Relaxed structures from a DFT study of H in place of N at the 180° domain wall on (10-10) in wurtzite AlN

They can include metastable forms and reference structures, such as a clean host or a free molecule. Learned potentials proposed many of the starting structures, and made any amorphous part.

The defect with the wall at one place (Al108HN107, charge +2), relaxed in r2SCAN+rVV10:
216
Lattice="9.9454 0 0 0 9.3111 0 -0.0006 1.5534 24.2525" pbc="T T T"
N 2.706 2.243 0.938
N 7.679 2.243 0.938
N 2.705 5.346 0.939
N 7.678 5.346 0.939
N 7.679 8.45 0.938
N 2.706 8.45 0.938
Al 4.626 2.243 0.952
Al 9.598 2.243 0.951
Al 4.626 5.346 0.953
Al 9.598 5.346 0.952
Al 9.598 8.45 0.951
Al 4.626 8.45 0.952
N 0.237 0.691 1.81
Al 2.124 0.691 1.804
N 5.21 0.691 1.811
Al 7.097 0.691 1.804
N 0.237 3.794 1.81
Al 2.124 3.794 1.804
N 5.21 3.794 1.811
Al 7.097 3.794 1.804
N 0.237 6.898 1.811
Al 2.124 6.898 1.804
N 5.21 6.898 1.811
Al 7.097 6.898 1.804
N 2.717 0.691 3.601
Al 4.613 0.691 3.607
N 7.69 0.691 3.6
Al 9.585 0.691 3.606
N 2.717 3.795 3.601
Al 4.613 3.794 3.607
N 7.69 3.794 3.6
Al 9.585 3.794 3.607
N 2.717 6.898 3.601
Al 4.613 6.898 3.607
N 7.69 6.898 3.6
Al 9.585 6.898 3.607
N 0.231 2.243 4.496
Al 2.126 2.243 4.484
N 5.203 2.243 4.496
Al 7.099 2.243 4.484
N 0.231 5.346 4.496
Al 2.126 5.347 4.484
N 5.203 5.346 4.495
Al 7.099 5.346 4.484
N 0.231 8.45 4.496
Al 2.126 8.45 4.484
N 5.203 8.45 4.496
Al 7.099 8.45 4.484
N 2.723 2.243 6.286
Al 4.61 2.243 6.287
N 7.696 2.243 6.285
Al 9.582 2.243 6.286
N 2.723 5.347 6.286
Al 4.61 5.346 6.286
N 7.696 5.346 6.285
Al 9.582 5.346 6.286
N 2.723 8.45 6.286
Al 4.61 8.45 6.286
N 7.696 8.45 6.285
Al 9.582 8.451 6.286
Al 2.139 0.691 7.139
Al 7.111 0.691 7.139
Al 2.139 3.795 7.139
Al 7.111 3.795 7.139
Al 2.138 6.899 7.14
Al 7.111 6.898 7.139
N 0.218 0.691 7.159
N 5.191 0.691 7.158
N 0.218 3.795 7.158
N 5.191 3.795 7.158
N 0.217 6.898 7.158
N 5.191 6.898 7.156
Al 0.318 0.692 9.02
N 2.236 0.69 9.034
Al 5.291 0.69 9.02
N 7.21 0.691 9.033
Al 0.318 3.794 9.02
N 2.236 3.796 9.033
Al 5.291 3.796 9.02
N 7.21 3.795 9.033
Al 0.316 6.899 9.019
N 2.233 6.899 9.035
Al 5.29 6.899 9.018
N 7.209 6.899 9.032
Al 2.825 2.243 9.868
N 4.711 2.243 9.905
Al 7.793 2.243 9.872
N 9.681 2.243 9.91
Al 2.822 5.348 9.874
N 4.709 5.348 9.904
Al 7.792 5.347 9.874
N 9.68 5.345 9.907
Al 2.822 8.449 9.874
N 4.709 8.449 9.904
Al 7.792 8.45 9.874
N 9.68 8.452 9.907
Al 0.352 2.243 11.671
N 2.238 2.243 11.693
Al 5.318 2.243 11.673
N 7.213 2.243 11.698
N 2.232 5.347 11.7
N 7.214 5.346 11.697
Al 0.342 5.359 11.669
Al 5.318 5.355 11.673
Al 0.342 8.438 11.669
Al 5.318 8.442 11.673
N 2.232 8.451 11.7
N 7.214 8.452 11.697
Al 2.838 3.794 12.55
Al 2.838 10.003 12.55
N 4.724 3.798 12.577
Al 7.794 3.794 12.564
N 9.699 3.785 12.602
Al 2.83 6.899 12.577
N 4.729 6.899 12.594
Al 7.796 6.899 12.576
N 9.699 6.899 12.598
N 4.724 9.999 12.577
Al 7.794 10.003 12.564
N 9.699 10.013 12.602
Al 0.422 3.928 14.299
Al 5.283 3.853 14.343
Al 0.422 9.87 14.299
Al 5.283 9.945 14.343
N 2.268 3.783 14.391
N 7.206 3.816 14.37
Al 0.344 6.899 14.374
N 2.234 6.899 14.386
Al 5.326 6.899 14.374
N 7.227 6.899 14.387
N 2.268 10.015 14.391
N 7.207 9.983 14.37
Al 2.889 2.244 15.28
N 4.837 2.243 15.281
Al 7.273 2.244 15.28
H 9.877 2.244 15.26
N 9.705 5.332 15.286
Al 2.843 5.366 15.295
N 4.729 5.358 15.284
Al 7.799 5.353 15.288
Al 2.843 8.432 15.295
N 4.729 8.44 15.284
Al 7.799 8.445 15.288
N 9.705 8.466 15.286
N 2.27 2.244 17.057
Al 5.285 2.244 17.149
N 7.208 2.244 17.094
N 2.245 5.349 17.072
N 7.221 5.345 17.069
Al 0.357 5.357 17.089
Al 5.322 5.355 17.085
Al 0.357 8.441 17.089
N 2.245 8.449 17.072
Al 5.322 8.444 17.085
N 7.221 8.454 17.069
Al 0.43 2.244 17.263
Al 2.844 3.821 17.993
N 4.728 3.806 17.977
Al 7.798 3.807 17.985
N 9.702 3.794 17.954
Al 2.837 6.899 17.988
N 4.731 6.899 17.968
Al 7.8 6.899 17.983
N 9.7 6.899 17.963
Al 2.844 9.978 17.993
N 4.728 9.992 17.977
Al 7.798 9.992 17.985
N 9.702 10.004 17.954
Al 0.34 3.805 19.802
N 2.233 3.795 19.755
Al 5.316 3.801 19.792
N 7.215 3.796 19.756
Al 0.34 6.899 19.779
N 2.236 6.899 19.759
Al 5.311 6.899 19.781
N 7.209 6.899 19.757
Al 0.34 9.994 19.802
N 2.233 10.004 19.755
Al 5.316 9.998 19.792
N 7.215 10.003 19.756
N 9.694 2.244 20.649
Al 2.829 2.244 20.668
N 4.723 2.244 20.653
Al 7.797 2.244 20.668
N 4.72 5.349 20.657
Al 2.828 5.351 20.67
Al 7.795 5.351 20.668
N 9.691 5.351 20.653
Al 2.828 8.448 20.67
N 4.72 8.45 20.657
Al 7.795 8.448 20.668
N 9.691 8.447 20.653
N 2.222 2.244 22.441
N 7.195 2.244 22.442
N 2.221 5.347 22.443
N 7.194 5.348 22.443
N 2.221 8.452 22.443
N 7.194 8.451 22.443
Al 0.336 2.244 22.473
Al 5.308 2.244 22.472
Al 0.335 5.349 22.473
Al 5.308 5.349 22.473
Al 0.335 8.45 22.473
Al 5.308 8.45 22.473
Al 2.804 3.796 23.323
N 4.723 3.796 23.317
Al 7.776 3.796 23.323
N 9.695 3.796 23.314
Al 2.804 6.899 23.324
N 4.722 6.899 23.319
Al 7.775 6.899 23.324
N 9.694 6.899 23.317
Al 2.805 10.003 23.323
N 4.723 10.003 23.317
Al 7.776 10.003 23.323
N 9.695 10.003 23.314

The defect with the wall at one place (Al108HN107, charge +2), relaxed in r2SCAN+rVV10:
216
Lattice="9.9454 0 0 0 9.3111 0 -0.0006 1.5534 24.2525" pbc="T T T"
N 2.731 2.242 0.94
Al 4.65 2.242 0.927
N 7.707 2.242 0.943
Al 9.624 2.242 0.928
N 2.73 5.346 0.941
Al 4.649 5.345 0.928
N 7.704 5.345 0.942
Al 9.622 5.346 0.928
N 2.73 8.449 0.941
N 7.704 8.45 0.942
Al 9.622 8.449 0.928
Al 4.649 8.45 0.928
N 0.26 0.688 1.816
Al 2.148 0.69 1.783
N 5.231 0.691 1.813
Al 7.117 0.691 1.783
N 0.26 3.795 1.816
Al 2.148 3.793 1.783
N 5.231 3.792 1.813
Al 7.117 3.793 1.783
N 0.258 6.897 1.819
Al 2.146 6.897 1.781
N 5.229 6.897 1.813
Al 7.115 6.897 1.776
N 2.726 0.689 3.606
Al 4.622 0.699 3.581
N 7.708 0.69 3.609
Al 9.598 0.703 3.577
N 2.726 3.795 3.606
Al 4.622 3.785 3.581
N 7.708 3.794 3.609
Al 9.598 3.781 3.577
N 2.727 6.897 3.607
Al 4.621 6.897 3.582
N 7.702 6.897 3.602
Al 9.588 6.897 3.579
N 0.241 2.242 4.507
Al 2.143 2.242 4.484
N 5.21 2.242 4.503
Al 7.109 2.242 4.485
Al 2.145 5.347 4.473
N 5.216 5.342 4.486
Al 7.102 5.347 4.458
N 0.24 5.356 4.511
N 0.24 8.439 4.511
Al 2.145 8.448 4.473
Al 7.102 8.448 4.458
N 5.216 8.452 4.486
Al 9.517 5.213 6.208
Al 9.517 8.582 6.208
N 2.713 2.242 6.295
Al 4.614 2.242 6.282
N 7.705 2.242 6.294
Al 9.595 2.242 6.282
N 2.733 5.326 6.279
Al 4.657 5.288 6.251
N 7.671 5.358 6.299
N 7.671 8.437 6.299
N 2.733 8.47 6.279
Al 4.657 8.508 6.251
N 0.234 0.675 7.195
Al 2.14 0.697 7.197
N 5.211 0.701 7.193
Al 7.096 0.71 7.204
N 0.234 3.81 7.195
Al 2.14 3.788 7.197
N 5.211 3.783 7.193
Al 7.096 3.775 7.204
H 0.058 6.898 7.17
Al 2.669 6.898 7.188
N 5.102 6.898 7.189
Al 7.05 6.898 7.189
N 2.719 0.688 8.977
Al 4.617 0.698 8.994
N 7.694 0.693 8.98
Al 9.582 0.7 8.997
N 2.719 3.797 8.977
Al 4.617 3.787 8.994
N 7.694 3.792 8.98
Al 9.582 3.784 8.997
N 2.731 6.898 9.002
N 7.669 6.898 8.966
Al 4.654 6.898 9.059
Al 9.509 6.898 9.171
N 0.239 2.242 9.871
Al 2.139 2.242 9.892
N 5.208 2.242 9.877
Al 7.102 2.242 9.897
N 0.237 5.347 9.863
Al 2.141 5.335 9.893
N 5.211 5.335 9.886
Al 7.095 5.321 9.901
N 0.237 8.448 9.863
Al 2.141 8.461 9.893
N 5.211 8.46 9.886
Al 7.095 8.475 9.901
N 2.73 2.243 11.665
Al 4.628 2.242 11.689
N 7.703 2.243 11.667
Al 9.599 2.243 11.687
N 2.724 5.346 11.665
Al 4.623 5.341 11.701
N 7.707 5.347 11.664
Al 9.6 5.337 11.711
N 7.707 8.449 11.664
N 2.724 8.45 11.665
Al 4.623 8.455 11.701
Al 9.6 8.459 11.711
N 0.248 3.791 12.561
Al 2.144 3.791 12.577
N 5.219 3.793 12.566
Al 7.112 3.791 12.578
N 0.245 6.898 12.557
Al 2.142 6.898 12.576
N 5.216 6.898 12.561
Al 7.11 6.898 12.576
N 0.248 10.005 12.561
Al 2.144 10.005 12.577
N 5.219 10.003 12.566
Al 7.112 10.005 12.578
N 7.717 6.898 14.349
N 2.745 3.794 14.352
Al 4.632 3.793 14.382
N 7.718 3.795 14.351
Al 9.604 3.793 14.381
N 2.744 6.898 14.35
Al 4.631 6.898 14.381
Al 9.603 6.898 14.381
N 2.745 10.002 14.352
Al 4.632 10.003 14.382
N 7.718 10.002 14.351
Al 9.604 10.004 14.381
N 0.245 2.243 15.225
Al 2.164 2.243 15.233
N 5.217 2.243 15.227
Al 7.135 2.243 15.233
N 0.244 5.346 15.223
Al 2.163 5.346 15.231
N 5.216 5.346 15.225
Al 7.135 5.346 15.232
N 5.216 8.45 15.225
N 0.244 8.45 15.223
Al 2.163 8.45 15.231
Al 7.135 8.45 15.232
Al 0.342 2.243 17.113
N 2.261 2.243 17.1
Al 5.314 2.243 17.114
N 7.235 2.243 17.1
Al 0.341 5.346 17.112
N 2.261 5.347 17.099
Al 5.314 5.347 17.113
N 7.234 5.347 17.099
Al 0.341 8.45 17.112
N 2.261 8.45 17.099
Al 5.314 8.45 17.113
N 7.234 8.45 17.099
Al 2.843 3.795 17.965
N 4.73 3.795 17.972
Al 7.816 3.795 17.965
N 9.703 3.795 17.972
Al 2.843 6.898 17.965
N 4.729 6.898 17.972
Al 7.816 6.898 17.965
N 9.702 6.898 17.971
Al 2.843 10.002 17.965
N 4.73 10.002 17.972
Al 7.816 10.002 17.965
N 9.703 10.002 17.972
Al 0.354 3.795 19.768
N 2.25 3.795 19.762
Al 5.327 3.795 19.768
N 7.223 3.795 19.762
Al 0.354 6.899 19.767
N 2.25 6.899 19.761
Al 5.327 6.899 19.768
N 7.223 6.899 19.762
Al 0.354 10.002 19.768
N 2.25 10.002 19.761
Al 5.327 10.002 19.768
N 7.223 10.002 19.762
Al 2.841 2.243 20.645
Al 7.813 2.243 20.645
Al 2.841 5.347 20.645
Al 7.813 5.347 20.645
Al 2.841 8.45 20.645
Al 7.813 8.45 20.645
N 4.737 2.243 20.657
N 9.709 2.243 20.657
N 4.737 5.347 20.657
N 9.709 5.347 20.657
N 4.736 8.45 20.657
N 9.709 8.45 20.657
Al 0.357 2.243 22.447
N 2.244 2.243 22.446
Al 5.33 2.243 22.447
N 7.217 2.244 22.447
Al 0.357 5.347 22.447
N 2.244 5.347 22.446
Al 5.33 5.347 22.447
N 7.217 5.347 22.447
Al 0.357 8.45 22.447
N 2.244 8.45 22.446
Al 5.33 8.45 22.448
N 7.217 8.45 22.447
Al 2.828 3.795 23.3
N 4.748 3.795 23.317
Al 7.801 3.795 23.301
N 9.722 3.795 23.319
Al 2.828 6.899 23.3
N 4.748 6.899 23.319
Al 7.801 6.898 23.3
N 9.721 6.899 23.32
Al 2.828 10.002 23.3
N 4.748 10.003 23.319
Al 7.801 10.003 23.3
N 9.721 10.002 23.32

The defect with the wall at one place (Al108HN107, charge +2), relaxed in r2SCAN+rVV10:
216
Lattice="9.9454 0 0 0 9.3111 0 -0.0006 1.5534 24.2525" pbc="T T T"
N 2.71 2.243 0.939
Al 4.63 2.243 0.943
N 7.683 2.243 0.938
Al 9.603 2.243 0.942
N 2.71 5.347 0.939
Al 4.63 5.347 0.943
N 7.683 5.347 0.938
Al 9.603 5.347 0.942
N 2.71 8.45 0.939
Al 4.63 8.45 0.942
N 7.683 8.45 0.938
Al 9.603 8.45 0.942
N 0.241 0.691 1.81
Al 2.128 0.691 1.795
N 5.214 0.691 1.81
Al 7.1 0.691 1.795
N 0.241 3.795 1.81
Al 2.128 3.795 1.795
N 5.214 3.795 1.81
Al 7.1 3.795 1.795
N 0.241 6.899 1.81
Al 2.128 6.898 1.795
N 5.214 6.899 1.81
Al 7.101 6.899 1.795
N 2.72 0.691 3.601
Al 4.616 0.691 3.598
N 7.693 0.691 3.6
Al 9.588 0.691 3.597
N 2.72 3.795 3.601
Al 4.615 3.795 3.597
N 7.693 3.795 3.6
Al 9.588 3.795 3.597
N 2.72 6.898 3.601
Al 4.615 6.899 3.597
N 7.693 6.899 3.6
Al 9.588 6.899 3.597
N 0.234 2.243 4.496
Al 2.129 2.244 4.475
N 5.205 2.243 4.495
Al 7.101 2.243 4.473
N 0.234 5.347 4.496
Al 2.129 5.347 4.476
N 5.205 5.347 4.495
Al 7.1 5.347 4.473
Al 2.129 8.45 4.475
N 0.234 8.451 4.496
N 5.205 8.45 4.495
Al 7.101 8.45 4.474
N 2.725 2.244 6.287
Al 4.613 2.244 6.279
N 7.698 2.243 6.284
Al 9.582 2.243 6.276
N 2.723 5.347 6.288
Al 4.612 5.347 6.277
N 7.698 5.347 6.283
Al 9.582 5.347 6.275
N 2.725 8.45 6.287
Al 4.613 8.45 6.279
N 7.698 8.451 6.284
Al 9.582 8.451 6.276
Al 2.141 0.692 7.127
Al 7.112 0.691 7.129
Al 2.14 3.795 7.134
Al 7.114 3.795 7.13
Al 2.14 6.899 7.134
Al 7.114 6.899 7.13
N 0.218 0.692 7.16
N 5.193 0.692 7.157
N 0.216 3.794 7.158
N 5.194 3.796 7.156
N 0.216 6.9 7.158
N 5.194 6.898 7.156
Al 0.329 0.692 9.011
N 2.238 0.692 9.03
Al 5.297 0.692 9.012
N 7.216 0.692 9.032
Al 0.315 3.807 9.008
N 2.229 3.795 9.039
Al 5.297 3.804 9.011
N 7.219 3.794 9.03
Al 0.315 6.887 9.008
N 2.229 6.899 9.039
Al 5.298 6.89 9.011
N 7.219 6.9 9.03
Al 2.834 2.243 9.855
N 4.71 2.247 9.893
Al 7.791 2.243 9.87
N 9.685 2.233 9.919
Al 2.825 5.347 9.883
N 4.715 5.347 9.909
Al 7.793 5.347 9.882
N 9.683 5.347 9.915
N 4.71 8.447 9.893
Al 2.834 8.451 9.855
Al 7.792 8.452 9.87
N 9.686 8.461 9.919
Al 0.419 2.375 11.616
Al 0.419 8.32 11.616
N 2.263 2.231 11.703
Al 5.28 2.301 11.659
N 7.201 2.264 11.682
Al 0.341 5.347 11.691
N 2.229 5.347 11.698
Al 5.322 5.347 11.69
N 7.22 5.347 11.698
Al 5.28 8.394 11.659
N 7.201 8.431 11.682
N 2.263 8.464 11.703
Al 2.837 3.815 12.606
N 4.724 3.806 12.597
Al 7.793 3.802 12.599
N 9.7 3.78 12.599
Al 2.837 6.88 12.606
N 4.724 6.888 12.597
Al 7.793 6.893 12.599
N 9.7 6.915 12.599
Al 2.882 10.003 12.591
N 4.832 10.003 12.592
Al 7.271 10.003 12.589
H 9.869 10.003 12.567
Al 0.355 3.806 14.401
N 2.243 3.798 14.384
Al 5.32 3.803 14.397
N 7.218 3.793 14.38
Al 0.355 6.889 14.401
N 2.243 6.897 14.384
Al 5.32 6.892 14.397
N 7.218 6.902 14.38
N 2.267 10.003 14.37
N 7.207 10.003 14.404
Al 5.284 10.003 14.46
Al 0.43 10.003 14.579
N 9.7 2.243 15.267
Al 2.843 2.269 15.305
N 4.726 2.254 15.289
Al 7.796 2.256 15.297
Al 2.835 5.348 15.3
N 4.729 5.348 15.28
Al 7.798 5.348 15.296
N 9.698 5.348 15.275
Al 2.843 8.426 15.305
N 4.726 8.441 15.289
Al 7.796 8.44 15.297
N 9.7 8.452 15.267
N 2.233 2.243 17.067
Al 5.317 2.249 17.103
N 7.215 2.244 17.068
Al 0.341 2.253 17.114
Al 0.341 5.348 17.089
N 2.237 5.348 17.071
Al 5.313 5.348 17.091
N 7.209 5.348 17.069
Al 0.341 8.442 17.114
Al 5.317 8.446 17.103
N 2.233 8.452 17.067
N 7.215 8.451 17.068
Al 2.826 3.799 17.986
N 4.721 3.797 17.969
Al 7.794 3.799 17.985
N 9.691 3.8 17.965
Al 2.826 6.896 17.986
N 4.721 6.898 17.969
Al 7.794 6.896 17.985
N 9.691 6.896 17.965
Al 2.828 10.003 17.985
N 4.724 10.003 17.965
Al 7.796 10.003 17.984
N 9.695 10.003 17.961
Al 0.333 3.798 19.779
N 2.23 3.796 19.759
Al 5.306 3.797 19.779
N 7.204 3.796 19.759
Al 0.333 6.898 19.779
N 2.23 6.9 19.759
Al 5.306 6.899 19.779
N 7.204 6.899 19.759
Al 0.334 10.003 19.779
N 2.232 10.003 19.757
Al 5.306 10.003 19.778
N 7.205 10.003 19.757
Al 2.823 2.244 20.661
N 4.717 2.244 20.654
Al 7.795 2.244 20.661
N 9.689 2.244 20.652
Al 2.822 5.348 20.662
N 4.716 5.348 20.656
Al 7.794 5.348 20.662
N 9.689 5.348 20.654
Al 2.823 8.451 20.661
N 4.717 8.452 20.654
Al 7.795 8.451 20.661
N 9.689 8.451 20.652
N 2.222 2.244 22.443
N 7.195 2.244 22.443
N 2.222 5.348 22.444
N 7.194 5.348 22.444
N 2.222 8.452 22.443
N 7.195 8.452 22.443
Al 0.335 2.244 22.461
Al 5.308 2.244 22.462
Al 0.335 5.348 22.463
Al 5.308 5.348 22.463
Al 0.335 8.451 22.461
Al 5.308 8.452 22.462
Al 2.806 3.796 23.316
N 4.725 3.796 23.316
Al 7.778 3.796 23.315
N 9.698 3.796 23.315
Al 2.806 6.9 23.316
N 4.725 6.9 23.316
Al 7.778 6.9 23.315
N 9.698 6.9 23.316
Al 2.806 10.004 23.316
N 4.725 10.004 23.316
Al 7.778 10.004 23.315
N 9.698 10.003 23.315

The defect with the wall at one place (Al108HN107, charge +2), relaxed in r2SCAN+rVV10:
216
Lattice="9.9454 0 0 0 9.3111 0 -0.0006 1.5534 24.2525" pbc="T T T"
N 2.713 2.243 0.939
Al 4.633 2.243 0.942
N 7.686 2.243 0.939
Al 9.605 2.243 0.943
N 2.713 5.347 0.938
Al 4.633 5.347 0.942
N 7.686 5.347 0.938
Al 9.605 5.347 0.942
N 2.713 8.45 0.938
Al 4.633 8.45 0.942
N 7.686 8.45 0.938
Al 9.605 8.45 0.942
N 0.245 0.691 1.81
Al 2.132 0.691 1.796
N 5.217 0.691 1.81
Al 7.104 0.691 1.796
N 0.245 3.795 1.809
Al 2.132 3.795 1.796
N 5.217 3.795 1.809
Al 7.104 3.795 1.796
N 0.245 6.899 1.81
Al 2.132 6.898 1.796
N 5.217 6.899 1.809
Al 7.104 6.899 1.796
N 2.725 0.691 3.6
Al 4.619 0.691 3.596
N 7.697 0.691 3.6
Al 9.592 0.691 3.596
N 2.725 3.795 3.6
Al 4.619 3.795 3.595
N 7.698 3.795 3.599
Al 9.592 3.795 3.595
N 2.725 6.898 3.6
Al 4.619 6.898 3.596
N 7.698 6.898 3.599
Al 9.592 6.898 3.596
N 0.239 2.243 4.494
Al 2.137 2.244 4.479
N 5.211 2.243 4.494
Al 7.109 2.244 4.478
N 0.239 5.347 4.494
Al 2.137 5.347 4.48
N 5.211 5.347 4.494
Al 7.109 5.347 4.478
Al 2.137 8.45 4.479
Al 7.109 8.45 4.478
N 0.239 8.45 4.494
N 5.211 8.45 4.494
N 2.724 2.245 6.288
Al 4.622 2.245 6.272
N 7.697 2.244 6.286
Al 9.594 2.244 6.271
N 2.723 5.347 6.289
Al 4.621 5.347 6.272
N 7.697 5.347 6.286
Al 9.594 5.347 6.271
N 2.724 8.449 6.288
Al 4.622 8.449 6.272
N 7.697 8.449 6.286
Al 9.594 8.449 6.271
Al 2.132 0.691 7.15
Al 7.102 0.691 7.148
N 0.238 0.691 7.183
N 5.21 0.691 7.179
N 0.237 3.795 7.185
Al 2.132 3.796 7.158
N 5.207 3.795 7.182
Al 7.101 3.797 7.154
N 0.237 6.899 7.185
Al 2.132 6.898 7.158
N 5.207 6.898 7.182
Al 7.101 6.897 7.154
Al 9.579 0.692 8.948
N 2.735 0.692 8.966
Al 4.623 0.691 8.955
N 7.698 0.692 8.966
N 2.725 3.795 8.977
Al 4.615 3.803 8.96
N 7.699 3.797 8.969
Al 9.58 3.807 8.954
N 2.725 6.899 8.977
Al 4.615 6.892 8.96
N 7.699 6.897 8.969
Al 9.58 6.887 8.954
N 0.223 2.238 9.841
Al 2.163 2.236 9.808
N 5.194 2.246 9.843
Al 7.111 2.246 9.801
Al 2.144 5.347 9.831
N 5.194 5.347 9.849
Al 7.112 5.347 9.824
N 5.194 8.448 9.843
Al 7.111 8.448 9.801
N 0.223 8.456 9.841
Al 2.163 8.458 9.808
N 0.218 5.347 9.857
N 2.227 2.232 11.731
Al 5.274 2.273 11.695
N 7.238 2.252 11.703
Al 0.361 2.373 11.651
Al 0.319 5.347 11.72
N 2.231 5.347 11.727
Al 5.295 5.347 11.713
N 7.219 5.347 11.717
Al 0.361 8.322 11.651
Al 5.274 8.422 11.695
N 7.238 8.443 11.703
N 2.227 8.463 11.731
H 9.747 10.002 12.524
Al 2.83 3.807 12.597
N 4.713 3.796 12.594
Al 7.785 3.808 12.594
N 9.678 3.789 12.613
Al 2.83 6.887 12.597
N 4.713 6.898 12.594
Al 7.785 6.887 12.594
N 9.678 6.905 12.613
Al 2.853 10.003 12.585
N 4.764 10.003 12.591
Al 7.457 10.003 12.588
Al 0.353 3.807 14.41
N 2.239 3.796 14.385
Al 5.315 3.801 14.398
N 7.21 3.794 14.381
Al 0.353 6.887 14.41
N 2.239 6.899 14.385
Al 5.315 6.893 14.398
N 7.21 6.901 14.381
N 2.253 10.003 14.378
Al 5.291 10.003 14.43
N 7.218 10.003 14.393
Al 0.438 10.003 14.647
N 4.729 2.247 15.283
N 9.691 2.249 15.278
Al 2.845 2.269 15.303
Al 7.786 2.258 15.299
Al 2.829 5.347 15.298
N 4.724 5.347 15.278
Al 7.792 5.347 15.295
N 9.693 5.347 15.281
Al 2.845 8.425 15.303
N 4.729 8.447 15.283
Al 7.786 8.436 15.299
N 9.691 8.446 15.278
N 2.231 2.243 17.067
Al 5.314 2.247 17.099
N 7.212 2.244 17.07
Al 0.339 2.259 17.125
Al 0.339 5.348 17.093
N 2.234 5.348 17.071
Al 5.309 5.348 17.089
N 7.206 5.348 17.07
Al 0.339 8.436 17.125
Al 5.314 8.449 17.099
N 2.231 8.452 17.067
N 7.212 8.451 17.07
Al 2.825 3.799 17.986
N 4.72 3.796 17.966
Al 7.79 3.8 17.986
N 9.688 3.802 17.971
Al 2.825 6.896 17.986
N 4.72 6.899 17.967
Al 7.79 6.895 17.986
N 9.688 6.893 17.971
Al 2.826 10.003 17.985
N 4.721 10.003 17.965
Al 7.793 10.003 17.985
N 9.694 10.003 17.962
Al 0.333 3.799 19.783
N 2.23 3.796 19.759
Al 5.305 3.797 19.778
N 7.203 3.796 19.76
Al 0.333 6.897 19.783
N 2.23 6.9 19.759
Al 5.305 6.899 19.778
N 7.203 6.899 19.76
Al 0.334 10.003 19.782
N 2.231 10.003 19.757
Al 5.306 10.003 19.778
N 7.205 10.003 19.758
Al 2.823 2.244 20.662
N 4.717 2.244 20.653
Al 7.794 2.244 20.662
N 9.689 2.244 20.653
Al 2.823 5.348 20.663
N 4.716 5.348 20.654
Al 7.793 5.348 20.663
N 9.688 5.348 20.657
Al 2.823 8.451 20.662
N 4.717 8.452 20.653
Al 7.794 8.451 20.662
N 9.689 8.451 20.653
N 2.223 2.244 22.443
N 7.196 2.244 22.444
N 2.223 5.348 22.444
N 7.195 5.348 22.445
N 2.223 8.452 22.443
N 7.196 8.452 22.444
Al 0.336 2.244 22.463
Al 5.309 2.244 22.462
Al 0.336 5.348 22.465
Al 5.308 5.348 22.462
Al 0.336 8.452 22.463
Al 5.309 8.452 22.462
Al 2.807 3.796 23.316
N 4.726 3.796 23.315
Al 7.779 3.796 23.316
N 9.699 3.796 23.316
Al 2.807 6.9 23.316
N 4.726 6.9 23.315
Al 7.779 6.9 23.316
N 9.699 6.9 23.316
Al 2.807 10.004 23.316
N 4.726 10.004 23.315
Al 7.78 10.004 23.316
N 9.699 10.004 23.315
